Relaxed point defects in Sr2NbN3 (C2/c)

Each is one defect in a periodic cell, named by the atoms that it adds and removes. Nearby atoms may have rearranged, and its site needn't be the most stable one. Unless it was free, the lattice is the bulk crystal's, which may come from another functional.

One N vacancy (N35Nb12Sr24, charge +3), loosely relaxed in r2SCAN:
71
Lattice="-9.0343 -5.6187 0.0022 -9.0343 5.6187 0.0022 0.5517 0 -12.5537" pbc="T T T"
N -7.233 -4.579 -12.082
N -10.144 0.956 -12.055
N -4.313 1.034 -12.006
Sr -9.901 -4.277 -11.553
Sr -12.875 1.255 -11.623
Sr -6.986 1.323 -11.617
N -3.61 -1.829 -10.954
N -6.539 3.8 -10.962
Sr -6.792 -2.308 -10.932
Sr -13.11 -2.271 -10.805
Sr -10.023 3.392 -10.781
N -9.299 -1.785 -10.517
Nb -16.023 0.003 -10.504
Nb -4.074 -0.035 -10.465
Nb -9.921 0.043 -10.413
N -8.687 5.563 -9.468
N -11.62 0.104 -9.402
N -2.731 0.984 -9.358
N -8.59 1.22 -9.36
N -5.827 -0.211 -9.346
N -14.72 1.053 -9.345
Nb -13.298 0.02 -8.329
Nb -7.476 0.012 -8.343
Nb -1.28 -0.001 -8.327
Sr -10.787 -2.326 -8.097
Sr -4.1 -2.306 -8.052
Sr -7.279 3.377 -8.126
N -13.568 -1.852 -7.9
N -10.704 3.816 -7.775
Sr -4.469 1.225 -7.258
Sr -7.396 -4.434 -7.193
Sr -10.366 1.364 -7.208
N -7.07 1.037 -6.874
N -9.95 -4.541 -6.8
N -12.964 1.005 -6.741
N -10.083 -1.037 -5.963
N -4.622 -1.057 -5.806
N -7.442 4.603 -5.801
Sr -13.267 -1.317 -5.307
Sr -10.138 4.334 -5.28
Sr -7.155 -1.301 -5.135
N -3.808 1.825 -4.79
N -6.821 -3.764 -4.727
N -9.781 1.828 -4.637
Sr -10.267 -3.348 -4.518
Sr -13.265 2.271 -4.468
Sr -7.244 2.317 -4.402
Nb -10.179 -0.013 -4.298
Nb -4.222 0.014 -4.265
Nb -16.252 0.031 -4.207
N -11.876 -0.126 -3.259
N -2.848 -0.983 -3.182
N -5.886 0.021 -3.175
N -8.881 -5.594 -3.135
N -14.916 -1.016 -3.122
N -8.874 -0.989 -3.131
Nb -13.499 -0.02 -2.084
Nb -7.521 0.036 -2.045
Nb -1.517 0.033 -2.04
Sr -7.463 -3.353 -1.816
Sr -10.493 2.277 -1.835
Sr -4.488 2.269 -1.779
N -13.887 1.816 -1.626
N -7.945 1.855 -1.577
N -10.981 -3.776 -1.517
Sr -10.557 -1.3 -0.989
Sr -4.547 -1.288 -0.982
Sr -7.602 4.34 -0.972
N -7.247 -1.052 -0.51
N -13.207 -1.047 -0.503
N -10.316 4.576 -0.482

One N vacancy (N35Nb12Sr24, charge -3), relaxed in r2SCAN:
71
Lattice="-9.0343 -5.6187 0.0022 -9.0343 5.6187 0.0022 0.5517 0 -12.5537" pbc="T T T"
N -7.318 -4.593 -12.111
N -4.172 1.075 -12.087
N -9.969 1.117 -11.921
Sr -9.953 -4.349 -11.578
Sr -6.893 1.298 -11.617
Sr -12.724 1.269 -11.486
N -9.642 -1.93 -11.017
N -3.53 -1.83 -10.981
N -6.524 3.821 -11.007
Sr -6.99 -2.243 -10.789
Sr -12.973 -2.267 -10.735
Sr -9.982 3.387 -10.743
Nb -15.985 0.019 -10.531
Nb -3.982 -0.004 -10.507
Nb -9.79 -0.109 -10.384
N -5.703 0.008 -9.54
N -14.583 1.033 -9.483
N -8.621 -5.616 -9.415
N -11.53 -0.002 -9.281
N -2.657 1.048 -9.348
Nb -7.446 -0.11 -8.44
Nb -13.254 -0.006 -8.318
Nb -1.258 0.023 -8.302
Sr -4.281 -2.266 -8.09
Sr -7.26 3.39 -8.082
Sr -10.244 -2.243 -8.041
N -7.582 -1.938 -7.818
N -13.711 -1.829 -7.843
N -10.719 3.824 -7.831
Sr -7.284 -4.354 -7.251
Sr -4.506 1.273 -7.336
Sr -10.342 1.3 -7.212
N -7.287 1.116 -6.908
N -9.932 -4.589 -6.721
N -13.072 1.082 -6.741
N -4.556 -1.026 -5.828
N -7.503 4.541 -5.754
N -10.577 -1.069 -5.739
Sr -7.18 -1.293 -5.369
Sr -13.203 -1.282 -5.299
Sr -10.147 4.314 -5.3
N -3.832 1.851 -4.777
N -6.78 -3.784 -4.663
N -9.843 1.826 -4.66
Sr -7.303 2.234 -4.556
Sr -10.287 -3.348 -4.49
Sr -13.253 2.285 -4.492
Nb -4.233 0.03 -4.28
Nb -16.254 0.005 -4.205
Nb -10.258 0.001 -4.196
N -2.877 -1.028 -3.195
N -5.88 0.028 -3.175
N -8.904 -5.596 -3.15
N -8.888 -1.072 -3.143
N -14.924 -1.011 -3.074
N -11.913 0.033 -3.099
Nb -7.538 0 -2.081
Nb -1.545 0.01 -2.076
Nb -13.56 0.034 -1.985
Sr -7.49 -3.345 -1.788
Sr -4.528 2.293 -1.781
Sr -10.506 2.237 -1.713
N -11.022 -3.785 -1.618
N -7.962 1.827 -1.626
N -13.96 1.854 -1.481
Sr -4.589 -1.28 -0.965
Sr -7.652 4.315 -0.981
Sr -10.613 -1.284 -0.902
N -7.214 -1.061 -0.534
N -10.307 4.558 -0.52
N -13.233 -1.031 -0.441

One N vacancy (N35Nb12Sr24, charge +1), loosely relaxed in r2SCAN:
71
Lattice="-9.0343 -5.6187 0.0022 -9.0343 5.6187 0.0022 0.5517 0 -12.5537" pbc="T T T"
N -7.249 -4.571 -12.075
N -10.222 1.033 -12.05
N -4.276 1.038 -12.026
Sr -9.924 -4.323 -11.575
Sr -12.895 1.293 -11.584
Sr -6.931 1.306 -11.615
N -3.492 -1.825 -10.995
N -6.54 3.786 -10.977
Sr -6.94 -2.276 -10.855
N -9.505 -1.832 -10.93
Sr -13.049 -2.272 -10.779
Sr -9.966 3.354 -10.758
Nb -16.001 -0.005 -10.513
Nb -9.955 -0.019 -10.486
Nb -3.97 -0.038 -10.489
N -5.652 -0.199 -9.364
N -11.63 0.005 -9.412
N -14.663 1.023 -9.397
N -2.642 1.019 -9.387
N -8.609 1.071 -9.403
N -8.629 5.607 -9.422
Nb -13.289 -0.002 -8.32
Nb -1.248 0 -8.324
Nb -7.293 0.073 -8.347
Sr -10.567 -2.277 -8.074
Sr -4.148 -2.288 -8.061
Sr -7.222 3.378 -8.072
N -13.628 -1.853 -7.856
N -10.682 3.8 -7.822
Sr -7.367 -4.324 -7.234
Sr -10.32 1.297 -7.224
Sr -4.352 1.259 -7.224
N -9.975 -4.534 -6.783
N -12.992 1.043 -6.76
N -6.998 1.073 -6.799
N -10.515 -1.052 -5.787
N -4.536 -1.051 -5.784
N -7.487 4.616 -5.812
Sr -13.196 -1.297 -5.296
Sr -10.161 4.322 -5.302
Sr -7.158 -1.288 -5.231
N -6.807 -3.761 -4.723
N -9.792 1.827 -4.697
N -3.789 1.824 -4.717
Sr -10.27 -3.346 -4.475
Sr -13.268 2.266 -4.474
Sr -7.256 2.305 -4.46
Nb -16.255 0.033 -4.23
Nb -10.239 0.008 -4.225
Nb -4.214 0.005 -4.228
N -5.893 0.012 -3.164
N -8.886 -5.598 -3.148
N -14.916 -1.015 -3.139
N -8.885 -1.039 -3.141
N -2.863 -1.036 -3.146
N -11.897 0.008 -3.131
Nb -7.544 0.015 -2.056
Nb -1.52 0.013 -2.051
Nb -13.561 0.014 -2.041
Sr -7.507 -3.347 -1.811
Sr -10.531 2.272 -1.796
Sr -4.505 2.271 -1.783
N -11.001 -3.793 -1.555
N -13.987 1.835 -1.567
N -7.972 1.838 -1.586
Sr -10.613 -1.302 -0.957
Sr -4.581 -1.295 -0.975
Sr -7.603 4.33 -0.974
N -13.275 -1.047 -0.485
N -7.249 -1.045 -0.504
N -10.268 4.574 -0.494

One N vacancy (N35Nb12Sr24, charge -1), loosely relaxed in r2SCAN:
71
Lattice="-9.0343 -5.6187 0.0022 -9.0343 5.6187 0.0022 0.5517 0 -12.5537" pbc="T T T"
N -7.294 -4.592 -12.103
N -4.176 1.078 -12.085
N -10.02 1.103 -11.888
Sr -6.857 1.277 -11.653
Sr -9.947 -4.337 -11.57
Sr -12.769 1.274 -11.506
N -9.604 -1.903 -10.979
N -3.551 -1.827 -10.983
N -6.554 3.795 -10.972
Sr -6.927 -2.247 -10.795
Sr -10.032 3.419 -10.756
Sr -12.997 -2.267 -10.736
Nb -15.993 0.013 -10.524
Nb -3.99 0.001 -10.504
Nb -9.793 -0.1 -10.395
N -5.708 0.009 -9.528
N -14.602 1.033 -9.47
N -8.623 -5.612 -9.416
N -2.642 1.032 -9.358
N -11.538 0.011 -9.302
Nb -7.448 -0.099 -8.43
Nb -13.256 -0.001 -8.326
Nb -1.251 0.014 -8.305
Sr -4.254 -2.263 -8.092
Sr -7.208 3.415 -8.07
Sr -10.315 -2.246 -8.034
N -10.691 3.796 -7.854
N -7.632 -1.902 -7.846
N -13.692 -1.829 -7.846
Sr -7.297 -4.337 -7.257
Sr -4.475 1.273 -7.321
Sr -10.391 1.276 -7.175
N -7.215 1.102 -6.937
N -9.946 -4.59 -6.727
N -13.071 1.075 -6.745
N -4.551 -1.027 -5.822
N -7.475 4.565 -5.768
N -10.58 -1.051 -5.733
Sr -7.182 -1.301 -5.355
Sr -13.21 -1.289 -5.308
Sr -10.154 4.312 -5.311
N -3.829 1.846 -4.764
N -6.797 -3.781 -4.668
N -9.819 1.82 -4.651
Sr -10.29 -3.347 -4.477
Sr -7.283 2.25 -4.525
Sr -13.286 2.286 -4.483
Nb -4.23 0.026 -4.269
Nb -16.258 0.011 -4.206
Nb -10.248 -0.003 -4.182
N -2.871 -1.014 -3.184
N -5.896 0.025 -3.199
N -8.893 -1.09 -3.143
N -14.925 -1.013 -3.085
N -11.893 0.024 -3.07
N -8.897 5.617 -3.139
Nb -7.545 -0.006 -2.095
Nb -1.535 0.012 -2.067
Nb -13.561 0.025 -2.003
Sr -7.497 -3.348 -1.8
Sr -4.501 2.287 -1.79
Sr -10.515 2.252 -1.746
N -10.994 -3.78 -1.605
N -7.978 1.817 -1.629
N -13.959 1.846 -1.509
Sr -4.582 -1.287 -0.969
Sr -7.64 4.309 -0.965
Sr -10.606 -1.301 -0.917
N -7.217 -1.054 -0.543
N -10.32 4.567 -0.505
N -13.236 -1.026 -0.449

One N vacancy (N35Nb12Sr24, charge +2, atomic moments summing to 0.5 μB), loosely relaxed in r2SCAN:
71
Lattice="-9.0343 -5.6187 0.0022 -9.0343 5.6187 0.0022 0.5517 0 -12.5537" pbc="T T T"
N -7.24 -4.572 -12.081
N -10.175 1.008 -12.045
N -4.283 1.038 -12.023
Sr -9.918 -4.308 -11.568
Sr -12.889 1.278 -11.599
Sr -6.96 1.311 -11.616
N -3.549 -1.825 -10.976
N -6.544 3.788 -10.968
Sr -6.881 -2.29 -10.903
Sr -13.082 -2.266 -10.8
N -9.445 -1.821 -10.776
Sr -9.993 3.374 -10.768
Nb -16.011 -0.003 -10.513
Nb -4.009 -0.031 -10.484
Nb -9.942 0.008 -10.449
N -5.721 -0.178 -9.359
N -11.631 0.065 -9.406
N -14.694 1.039 -9.376
N -2.675 1.007 -9.378
N -8.596 1.108 -9.364
N -8.651 5.588 -9.44
Nb -13.3 0.011 -8.326
Nb -7.352 0.009 -8.333
Nb -1.259 0 -8.326
Sr -10.706 -2.303 -8.099
Sr -4.118 -2.296 -8.057
Sr -7.231 3.374 -8.099
N -13.58 -1.859 -7.882
N -10.693 3.808 -7.801
Sr -7.385 -4.372 -7.219
Sr -4.393 1.236 -7.229
Sr -10.351 1.326 -7.211
N -9.969 -4.526 -6.796
N -12.994 1.031 -6.753
N -7.006 1.047 -6.842
N -4.57 -1.056 -5.792
N -10.409 -1.044 -5.841
N -7.467 4.612 -5.817
Sr -13.196 -1.301 -5.3
Sr -10.154 4.328 -5.289
Sr -7.155 -1.3 -5.179
N -6.811 -3.762 -4.728
N -9.777 1.83 -4.68
N -3.795 1.823 -4.741
Sr -10.263 -3.348 -4.488
Sr -13.262 2.271 -4.467
Sr -7.24 2.312 -4.436
Nb -16.25 0.03 -4.228
Nb -10.215 0.004 -4.243
Nb -4.214 0.006 -4.242
N -2.856 -1.013 -3.153
N -11.885 -0.035 -3.168
N -5.893 0.004 -3.175
N -8.881 -5.605 -3.149
N -14.912 -1.01 -3.134
N -8.871 -1.025 -3.14
Nb -13.536 0.007 -2.053
Nb -7.531 0.021 -2.051
Nb -1.513 0.023 -2.046
Sr -7.497 -3.349 -1.823
Sr -10.519 2.275 -1.81
Sr -4.494 2.273 -1.787
N -13.953 1.833 -1.59
N -7.961 1.844 -1.589
N -10.989 -3.785 -1.539
Sr -10.585 -1.298 -0.957
Sr -4.567 -1.29 -0.982
Sr -7.598 4.332 -0.975
N -13.246 -1.043 -0.488
N -7.248 -1.049 -0.503
N -10.282 4.575 -0.489

One N vacancy (N35Nb12Sr24, charge -2, atomic moments summing to 0.4 μB), loosely relaxed in r2SCAN:
71
Lattice="-9.0343 -5.6187 0.0022 -9.0343 5.6187 0.0022 0.5517 0 -12.5537" pbc="T T T"
N -7.312 -4.593 -12.111
N -4.17 1.077 -12.089
N -9.984 1.111 -11.921
Sr -9.956 -4.354 -11.573
Sr -6.885 1.292 -11.622
Sr -12.743 1.273 -11.494
N -9.647 -1.931 -11.003
N -3.535 -1.829 -10.983
N -6.529 3.818 -11
Sr -6.982 -2.246 -10.785
Sr -12.974 -2.269 -10.734
Sr -9.997 3.392 -10.732
Nb -15.987 0.02 -10.529
Nb -3.984 -0.002 -10.508
Nb -9.8 -0.108 -10.397
N -5.702 0.005 -9.537
N -14.587 1.033 -9.481
N -8.621 -5.616 -9.414
N -2.651 1.039 -9.352
N -11.537 -0.001 -9.289
Nb -7.439 -0.107 -8.428
Nb -13.257 -0.005 -8.32
Nb -1.255 0.023 -8.301
Sr -4.277 -2.268 -8.094
Sr -7.245 3.39 -8.092
Sr -10.254 -2.247 -8.045
N -7.581 -1.934 -7.827
N -13.709 -1.83 -7.845
N -10.715 3.82 -7.831
Sr -7.281 -4.357 -7.255
Sr -4.493 1.274 -7.332
Sr -10.359 1.293 -7.208
N -7.259 1.108 -6.904
N -9.932 -4.591 -6.718
N -13.077 1.076 -6.74
N -4.554 -1.021 -5.824
N -7.483 4.557 -5.757
N -10.577 -1.055 -5.738
Sr -7.179 -1.298 -5.371
Sr -13.212 -1.288 -5.312
Sr -10.154 4.314 -5.309
N -3.836 1.85 -4.772
N -6.781 -3.785 -4.661
N -9.838 1.825 -4.655
Sr -10.298 -3.342 -4.485
Sr -7.3 2.244 -4.547
Sr -13.267 2.295 -4.491
Nb -4.232 0.029 -4.273
Nb -16.256 0.009 -4.202
Nb -10.254 0 -4.19
N -2.872 -1.016 -3.193
N -5.886 0.028 -3.184
N -8.9 -5.599 -3.142
N -8.892 -1.075 -3.143
N -14.929 -1.01 -3.073
N -11.908 0.028 -3.09
Nb -7.541 -0.001 -2.087
Nb -1.54 0.01 -2.072
Nb -13.561 0.03 -1.997
Sr -7.486 -3.342 -1.791
Sr -4.52 2.296 -1.784
Sr -10.504 2.245 -1.724
N -11.015 -3.786 -1.614
N -7.967 1.824 -1.627
N -13.953 1.85 -1.495
Sr -4.583 -1.286 -0.96
Sr -7.644 4.31 -0.968
Sr -10.611 -1.294 -0.901
N -7.218 -1.056 -0.539
N -10.314 4.561 -0.516
N -13.231 -1.022 -0.449

One Sr vacancy (N36Nb12Sr23, charge -2), loosely relaxed in r2SCAN:
71
Lattice="-9.0343 -5.6187 0.0022 -9.0343 5.6187 0.0022 0.5517 0 -12.5537" pbc="T T T"
N -10.176 1.046 -12.042
N -4.272 1.054 -12.048
N -7.273 -4.621 -11.932
Sr -9.85 -4.355 -11.606
Sr -12.845 1.266 -11.582
Sr -6.92 1.365 -11.596
N -9.497 -1.866 -10.994
N -3.546 -1.847 -11.023
N -6.436 3.795 -11.009
Sr -6.953 -2.288 -10.925
Sr -12.956 -2.291 -10.771
Sr -10.023 3.348 -10.78
Nb -9.925 -0.044 -10.51
Nb -3.95 -0.021 -10.521
Nb -15.952 -0.045 -10.426
N -2.558 1.019 -9.475
N -11.599 -0.046 -9.423
N -5.564 -0.018 -9.351
N -14.597 1.041 -9.362
N -8.608 1.008 -9.387
N -8.601 5.473 -9.351
Nb -13.258 -0.033 -8.308
Nb -7.253 -0.028 -8.297
Nb -1.261 -0.034 -8.332
Sr -10.219 -2.282 -8.065
Sr -4.319 -2.291 -8.058
Sr -7.224 3.333 -8.006
N -13.721 -1.853 -7.836
N -7.682 -1.842 -7.814
N -10.812 3.79 -7.848
Sr -7.345 -4.342 -7.252
Sr -10.355 1.327 -7.274
Sr -4.291 1.281 -7.236
N -10.025 -4.574 -6.781
N -12.968 1.019 -6.753
N -6.997 1.042 -6.735
N -10.484 -1.058 -5.853
N -4.53 -1.05 -5.769
N -7.518 4.576 -5.752
Sr -13.25 -1.325 -5.277
Sr -10.251 4.357 -5.291
Sr -7.185 -1.317 -5.249
N -6.786 -3.792 -4.852
N -3.756 1.828 -4.717
N -9.949 1.883 -4.73
Sr -13.307 2.272 -4.453
Sr -10.222 -3.323 -4.407
Sr -7.394 2.316 -4.416
Nb -10.287 0.019 -4.291
Nb -4.245 0.025 -4.216
Nb -16.324 0.09 -4.206
N -0.022 0.017 -3.279
N -8.921 -0.886 -3.191
N -11.911 -0.234 -3.201
N -2.952 -1.054 -3.109
N -14.969 -0.9 -3.095
N -5.895 0.056 -3.12
Nb -1.589 0.008 -2.058
Nb -13.479 -0.005 -2.029
Nb -7.571 0.07 -2.038
Sr -10.648 2.279 -1.784
Sr -4.567 2.276 -1.765
N -11.122 -3.822 -1.567
N -13.436 1.843 -1.567
N -7.939 1.929 -1.637
Sr -10.48 -1.404 -1.023
Sr -4.761 -1.351 -1.018
Sr -7.644 4.495 -0.968
N -13.224 -1.064 -0.46
N -10.263 4.582 -0.491
N -7.331 -0.839 -0.409

One Nb vacancy (N36Nb11Sr24, charge -5), loosely relaxed in r2SCAN:
71
Lattice="-9.0343 -5.6187 0.0022 -9.0343 5.6187 0.0022 0.5517 0 -12.5537" pbc="T T T"
N -10.449 1.074 -12.165
N -7.218 -4.654 -12.06
N -4.169 1.076 -12.113
Sr -12.99 1.332 -11.583
Sr -9.774 -4.26 -11.526
Sr -6.8 1.231 -11.443
N -3.47 -1.876 -11.021
N -9.522 -1.761 -10.986
N -6.425 3.771 -11.024
Sr -9.966 3.34 -10.79
Sr -12.945 -2.293 -10.735
Nb -9.988 0.111 -10.551
Nb -15.944 -0.058 -10.483
Nb -3.84 -0.012 -10.536
Sr -7.04 -1.974 -10.211
N -8.766 1.291 -9.64
N -5.423 -0.005 -9.495
N -2.445 1.064 -9.469
N -11.614 0.024 -9.385
N -14.575 0.985 -9.426
N -8.585 5.457 -9.422
Nb -1.227 -0.06 -8.333
Nb -13.258 -0.039 -8.302
Sr -10.141 -2.331 -8.142
Sr -4.247 -2.307 -8.119
Sr -7.25 3.053 -8.088
N -7.749 -2.277 -7.946
N -13.673 -1.874 -7.894
N -10.77 3.752 -7.836
Sr -4.596 1.174 -7.324
Sr -10.158 1.256 -7.338
Sr -7.288 -4.472 -7.241
N -9.964 -4.667 -6.76
N -13.047 0.999 -6.707
N -6.885 1.337 -6.461
Sr -7.23 -1.038 -5.957
N -4.492 -1.07 -5.786
N -10.463 -1.029 -5.822
N -7.605 4.577 -5.73
Sr -13.22 -1.431 -5.331
Sr -10.277 4.338 -5.318
N -6.867 -3.807 -4.66
N -3.57 1.788 -4.663
Sr -10.067 -3.326 -4.581
N -9.965 1.879 -4.629
Sr -13.416 2.283 -4.518
Sr -7.381 2.329 -4.428
Nb -16.308 -0.002 -4.189
Nb -10.29 0.025 -4.237
Nb -4.255 0.052 -4.234
N -11.976 -0.051 -3.176
N -14.939 -1.091 -3.124
N -8.962 -0.961 -3.092
N -2.955 -1.004 -3.08
N 0.081 0.022 -3.126
N -5.804 0.218 -2.982
Nb -13.613 -0.008 -2.058
Nb -1.56 0.047 -2.031
Nb -7.56 0.068 -2.039
Sr -10.588 2.292 -1.794
Sr -4.45 2.265 -1.774
Sr -7.579 -3.317 -1.686
N -14.071 1.823 -1.601
N -10.909 -3.739 -1.49
N -8.082 1.831 -1.449
Sr -4.664 -1.281 -0.972
Sr -10.638 -1.238 -0.953
Sr -7.625 4.28 -0.937
N -13.315 -1.056 -0.501
N -7.249 -1.018 -0.526
N -10.237 4.584 -0.513

One Nb vacancy (N36Nb11Sr24, charge -4, atomic moments summing to 0.7 μB), loosely relaxed in r2SCAN:
71
Lattice="-9.0343 -5.6187 0.0022 -9.0343 5.6187 0.0022 0.5517 0 -12.5537" pbc="T T T"
N -10.45 1.072 -12.157
N -7.217 -4.611 -12.061
N -4.16 1.084 -12.121
Sr -12.978 1.319 -11.578
Sr -9.783 -4.235 -11.534
Sr -6.81 1.254 -11.454
N -3.515 -1.87 -11.009
N -9.479 -1.744 -10.971
N -6.436 3.796 -11.014
Sr -10.011 3.353 -10.787
Sr -12.95 -2.289 -10.724
Nb -15.944 -0.022 -10.49
Nb -3.844 0.006 -10.535
Nb -9.978 0.12 -10.537
Sr -7.012 -1.971 -10.229
N -8.758 1.312 -9.636
N -5.435 0.058 -9.511
N -2.458 1.079 -9.451
N -11.594 -0.027 -9.356
N -14.559 0.981 -9.425
N -8.584 5.484 -9.419
Nb -13.254 -0.05 -8.292
Nb -1.226 -0.036 -8.323
Sr -7.289 3.158 -8.222
Sr -10.051 -2.311 -8.126
Sr -4.299 -2.314 -8.097
N -7.633 -2.228 -7.856
N -13.736 -1.874 -7.861
N -10.773 3.777 -7.822
Sr -4.591 1.178 -7.357
Sr -7.27 -4.482 -7.25
Sr -10.117 1.249 -7.33
N -9.935 -4.654 -6.745
N -13.062 0.991 -6.702
N -7.133 1.254 -6.575
N -10.461 -1.036 -5.812
N -4.541 -1.046 -5.785
Sr -7.236 -1.211 -5.749
N -7.563 4.521 -5.734
Sr -13.2 -1.383 -5.326
Sr -10.25 4.318 -5.317
N -6.851 -3.823 -4.657
N -3.678 1.803 -4.724
Sr -10.159 -3.338 -4.562
N -9.926 1.865 -4.622
Sr -13.378 2.279 -4.512
Sr -7.369 2.276 -4.448
Nb -16.296 -0.023 -4.199
Nb -10.282 0.012 -4.232
Nb -4.248 0.035 -4.232
N -11.963 -0.057 -3.17
N -14.941 -1.093 -3.116
N -8.937 -0.981 -3.112
N -2.932 -1.002 -3.097
N 0.093 -0.003 -3.14
N -5.841 0.187 -3.051
Nb -13.604 -0.014 -2.053
Nb -1.542 0.037 -2.034
Nb -7.56 0.055 -2.042
Sr -10.579 2.297 -1.792
Sr -4.452 2.272 -1.778
Sr -7.56 -3.312 -1.711
N -14.048 1.819 -1.603
N -10.905 -3.742 -1.537
N -8.067 1.84 -1.496
Sr -4.66 -1.286 -0.957
Sr -10.629 -1.245 -0.94
Sr -7.618 4.29 -0.932
N -13.315 -1.062 -0.497
N -7.245 -1.012 -0.516
N -10.236 4.595 -0.501

One interstitial N atom (N37Nb12Sr24, charge +1), loosely relaxed in r2SCAN:
73
Lattice="-9.0343 -5.6187 0.0022 -9.0343 5.6187 0.0022 0.5517 0 -12.5537" pbc="T T T"
N -10.243 1.045 -12.077
N -4.145 1.03 -12.072
N -7.188 -4.534 -12.024
Sr -9.866 -4.34 -11.6
Sr -6.788 1.219 -11.594
Sr -12.891 1.324 -11.59
N -9.611 -1.842 -10.979
N -3.474 -1.826 -10.992
N -7.331 3.65 -11.001
N -6.06 3.722 -10.881
Sr -9.981 3.338 -10.766
Sr -12.6 -2.299 -10.741
Sr -6.98 -2.214 -10.728
Nb -9.952 0.007 -10.51
Nb -3.894 -0.014 -10.504
Nb -15.945 0.092 -10.48
N -8.524 -5.453 -9.353
N -11.622 0.013 -9.43
N -5.573 -0.032 -9.424
N -8.585 1.017 -9.42
N -2.551 1.048 -9.413
N -14.621 1.173 -9.412
Nb -13.308 0.034 -8.364
Nb -7.23 0.01 -8.315
Nb -1.188 0.038 -8.313
Sr -4.172 -2.242 -8.089
Sr -10.159 -2.251 -8.043
N -13.828 -1.782 -7.938
Sr -7.338 3.365 -7.946
N -10.576 3.807 -7.876
N -7.675 -1.802 -7.834
Sr -4.312 1.35 -7.267
Sr -7.272 -4.269 -7.23
Sr -10.337 1.291 -7.247
N -13.004 1.05 -6.786
N -6.967 1.08 -6.76
N -9.986 -4.548 -6.735
N -10.534 -1.029 -5.792
N -4.47 -1.022 -5.812
N -7.507 4.595 -5.768
Sr -13.206 -1.265 -5.33
Sr -7.157 -1.272 -5.303
Sr -10.168 4.335 -5.303
N -6.775 -3.752 -4.68
N -9.81 1.845 -4.703
N -3.808 1.867 -4.719
Sr -10.296 -3.315 -4.474
Sr -13.258 2.298 -4.478
Sr -7.245 2.289 -4.46
Nb -4.211 0.036 -4.252
Nb -16.252 0.045 -4.222
Nb -10.244 0.026 -4.232
N -2.86 -1.002 -3.156
N -5.875 0.004 -3.155
N -8.864 -5.591 -3.111
N -14.92 -1.006 -3.126
N -8.887 -0.998 -3.135
N -11.906 0.021 -3.133
Nb -7.527 0.031 -2.055
Nb -1.516 0.033 -2.062
Nb -13.564 0.023 -2.039
Sr -7.49 -3.302 -1.835
Sr -10.497 2.28 -1.796
Sr -4.492 2.283 -1.797
N -10.964 -3.765 -1.572
N -14 1.84 -1.568
N -7.906 1.869 -1.575
Sr -7.629 4.348 -1.088
Sr -10.597 -1.287 -0.984
Sr -4.569 -1.284 -0.978
N -13.319 -1.045 -0.467
N -7.253 -1.025 -0.489
N -10.234 4.596 -0.507

One interstitial N atom (N37Nb12Sr24, charge +3), loosely relaxed in r2SCAN:
73
Lattice="-9.0343 -5.6187 0.0022 -9.0343 5.6187 0.0022 0.5517 0 -12.5537" pbc="T T T"
N -10.463 0.938 -12.139
N -7.306 -4.431 -11.995
N -4.175 1.022 -12.045
N -14.239 -0.89 -11.845
Sr -9.88 -4.4 -11.598
Sr -6.766 1.29 -11.628
Sr -12.947 1.418 -11.5
N -6.083 3.83 -11.366
N -3.484 -1.826 -10.997
N -9.776 -1.866 -10.934
Sr -10.053 3.308 -10.775
Sr -7.072 -2.192 -10.7
Nb -15.882 0.097 -10.554
Sr -12.548 -2.428 -10.46
Nb -10.032 0.008 -10.529
Nb -3.91 -0.029 -10.484
N -8.582 1.06 -9.561
N -8.487 5.415 -9.5
N -5.584 -0.009 -9.406
N -11.669 0.105 -9.416
N -2.525 0.988 -9.405
N -14.701 1.179 -9.397
Nb -7.282 0.047 -8.362
Nb -1.147 -0.044 -8.348
Nb -13.334 0.051 -8.338
Sr -4.207 -2.239 -8.061
Sr -10.195 -2.27 -7.976
N -13.729 -1.807 -8
Sr -7.277 3.386 -7.987
N -7.739 -1.766 -7.889
N -10.658 3.793 -7.835
Sr -7.289 -4.263 -7.248
Sr -10.356 1.287 -7.226
Sr -4.332 1.294 -7.245
N -9.894 -4.597 -6.802
N -7.054 1.09 -6.785
N -13.062 1.028 -6.744
N -10.595 -1.037 -5.755
N -4.531 -1.029 -5.795
N -7.462 4.572 -5.771
Sr -13.247 -1.306 -5.306
Sr -7.19 -1.259 -5.338
Sr -10.203 4.333 -5.301
N -6.844 -3.741 -4.724
N -9.922 1.811 -4.663
N -3.797 1.833 -4.726
Sr -10.287 -3.346 -4.495
Sr -13.322 2.311 -4.51
Sr -7.341 2.263 -4.503
Nb -10.289 -0.015 -4.189
Nb -4.234 0.02 -4.234
Nb -16.281 0.067 -4.246
N -8.91 -5.576 -3.153
N -8.868 -1.019 -3.18
N -2.893 -1.017 -3.129
N -14.876 -0.859 -3.099
N -5.865 0.055 -3.09
N -11.909 -0.106 -2.959
Nb -7.555 0.033 -2.065
Nb -1.546 0.028 -2.06
Nb -13.563 0.046 -1.957
Sr -7.524 -3.314 -1.849
Sr -4.502 2.215 -1.799
Sr -10.596 2.263 -1.816
N -13.971 1.834 -1.654
N -8.012 1.846 -1.59
N -11.006 -3.772 -1.55
Sr -7.722 4.285 -1.175
Sr -10.393 -1.347 -0.951
Sr -4.605 -1.264 -0.973
N -7.365 -1.024 -0.482
N -10.23 4.566 -0.518
N -13.947 -1.173 -0.258
